Relaxed surfaces of Sn2CuAlP4 (Pmn21)

Miller indices refer to the conventional cell with roughly a = 7.9 Å, b = 6.8 Å, c = 6.5 Å. A slab's termination, or an adsorbate's site, needn't be the most stable one. Unless it was free, the lattice is the bulk crystal's, which may come from another functional.

A (010) slab (4 Al, 4 Cu, 16 P and 8 Sn atoms), relaxed in r2SCAN+rVV10:
32
Lattice="6.5086 0 0 0 7.8839 0 0 0 25.9268" pbc="T T F"
P 4.122 0 6.96
P 4.15 3.942 7.092
Cu 6.203 0 7.765
Al 6.331 3.942 7.817
P 0.786 1.891 8.285
P 0.786 5.993 8.285
Sn 3.355 1.898 8.363
Sn 3.355 5.986 8.363
Sn 0.014 1.958 10.722
Sn 0.014 5.926 10.722
P 3.998 2.033 10.817
P 3.998 5.851 10.817
Al 3.307 0 11.803
Cu 3.266 3.942 11.819
P 0.996 3.942 11.936
P 0.925 0 12.009
P 4.18 3.942 13.918
P 4.25 0 13.991
Cu 0.012 0 14.107
Al 0.053 3.942 14.124
P 0.744 1.909 15.109
P 0.744 5.975 15.109
Sn 3.269 1.984 15.205
Sn 3.269 5.9 15.205
Sn 0.101 2.044 17.564
P 4.04 2.051 17.642
Sn 0.101 5.84 17.564
P 4.04 5.833 17.642
Al 3.077 0 18.11
Cu 2.949 3.942 18.162
P 0.896 0 18.835
P 0.867 3.942 18.967

A (010) slab with CO added as an adsorbate (4 Al, 1 C, 4 Cu, 1 O, 16 P and 8 Sn atoms), relaxed in r2SCAN+rVV10 with the first 16 atoms held:
34
Lattice="6.5086 0 0 0 7.8839 0 0 0 25.9268" pbc="T T F"
P 4.122 0 5.71
P 4.15 3.942 5.842
Cu 6.203 0 6.515
Al 6.331 3.942 6.567
P 0.786 1.891 7.035
P 0.786 5.993 7.035
Sn 3.355 1.898 7.113
Sn 3.355 5.986 7.113
Sn 0.014 1.958 9.472
Sn 0.014 5.926 9.472
P 3.998 2.033 9.567
P 3.998 5.851 9.567
Al 3.307 0 10.553
Cu 3.266 3.942 10.569
P 0.996 3.942 10.686
P 0.925 0 10.759
P 4.254 0 12.736
P 4.178 3.943 12.672
Cu 0.014 0 12.856
Al 0.05 3.942 12.871
P 0.749 1.909 13.857
P 0.748 5.975 13.857
Sn 3.272 1.979 13.952
Sn 3.272 5.906 13.954
Sn 0.102 2.043 16.306
Sn 0.102 5.842 16.307
P 4.042 2.053 16.372
P 4.042 5.834 16.376
Cu 2.967 3.943 16.915
Al 3.15 0.002 17.051
P 0.867 0.001 17.598
P 0.88 3.942 17.708
C 3.876 0.005 19.023
O 4.188 0.007 20.105

A (010) slab with CO added as an adsorbate (4 Al, 1 C, 4 Cu, 1 O, 16 P and 8 Sn atoms), relaxed in r2SCAN+rVV10 with the first 16 atoms held:
34
Lattice="6.5086 0 0 0 7.8839 0 0 0 25.9268" pbc="T T F"
P 4.122 0 5.71
P 4.15 3.942 5.842
Cu 6.203 0 6.515
Al 6.331 3.942 6.567
P 0.786 1.891 7.035
P 0.786 5.993 7.035
Sn 3.355 1.898 7.113
Sn 3.355 5.986 7.113
Sn 0.014 1.958 9.472
Sn 0.014 5.926 9.472
P 3.998 2.033 9.567
P 3.998 5.851 9.567
Al 3.307 0 10.553
Cu 3.266 3.942 10.569
P 0.996 3.942 10.686
P 0.925 0 10.759
P 4.245 0.001 12.744
P 4.178 3.942 12.663
Cu 0.01 0 12.857
Al 0.05 3.942 12.87
P 0.742 1.912 13.857
P 0.742 5.972 13.856
Sn 3.267 1.989 13.955
Sn 3.267 5.896 13.953
Sn 0.095 2.049 16.307
Sn 0.095 5.834 16.307
P 4.028 2.069 16.383
P 4.028 5.816 16.381
Al 3.09 0 16.843
Cu 3.142 3.943 17.435
P 0.903 -0.001 17.563
P 0.838 3.941 17.728
C 3.826 3.958 19.174
O 4.116 3.979 20.27

A (010) slab (4 Al, 4 Cu, 16 P and 8 Sn atoms), relaxed in HSE06+D4 with the first 16 atoms held:
32
Lattice="6.5086 0 0 0 7.8839 0 0 0 25.9268" pbc="T T F"
P 4.122 0 5.71
P 4.15 3.942 5.842
Cu 6.203 0 6.515
Al 6.331 3.942 6.567
P 0.786 1.891 7.035
P 0.786 5.993 7.035
Sn 3.355 1.898 7.113
Sn 3.355 5.986 7.113
Sn 0.014 1.958 9.472
Sn 0.014 5.926 9.472
P 3.998 2.033 9.567
P 3.998 5.851 9.567
Al 3.307 0 10.553
Cu 3.266 3.942 10.569
P 0.996 3.942 10.686
P 0.925 0 10.759
P 4.225 0 12.733
P 4.19 3.942 12.677
Cu 6.507 0 12.858
Al 0.052 3.942 12.854
P 0.753 1.926 13.827
P 0.753 5.958 13.827
Sn 3.261 1.985 13.919
Sn 3.261 5.899 13.919
Sn 0.094 2.043 16.25
Sn 0.094 5.841 16.25
P 4.047 2.036 16.323
P 4.047 5.848 16.323
Al 3.072 0 16.773
Cu 2.936 3.942 16.868
P 0.897 0 17.495
P 0.818 3.942 17.651

A (010) slab with CO added as an adsorbate (4 Al, 1 C, 4 Cu, 1 O, 16 P and 8 Sn atoms), relaxed in HSE06+D4 with the first 16 atoms held:
34
Lattice="6.5086 0 0 0 7.8839 0 0 0 25.9268" pbc="T T F"
P 4.122 0 5.71
P 4.15 3.942 5.842
Cu 6.203 0 6.515
Al 6.331 3.942 6.567
P 0.786 1.891 7.035
P 0.786 5.993 7.035
Sn 3.355 1.898 7.113
Sn 3.355 5.986 7.113
Sn 0.014 1.958 9.472
Sn 0.014 5.926 9.472
P 3.998 2.033 9.567
P 3.998 5.851 9.567
Al 3.307 0 10.553
Cu 3.266 3.942 10.569
P 0.996 3.942 10.686
P 0.925 0 10.759
P 4.188 3.94 12.68
P 4.229 7.882 12.73
Cu 0.002 -0.001 12.859
Al 0.048 3.942 12.853
P 0.757 1.926 13.828
P 0.758 5.957 13.83
Sn 3.266 1.979 13.919
Sn 3.267 5.902 13.92
Sn 0.1 2.042 16.246
Sn 0.099 5.842 16.248
P 4.05 2.034 16.309
P 4.05 5.844 16.311
Cu 2.952 3.938 16.872
Al 3.148 7.881 16.962
P 0.876 0 17.51
P 0.831 3.941 17.649
C 3.88 0.008 18.97
O 4.184 0.007 20.046
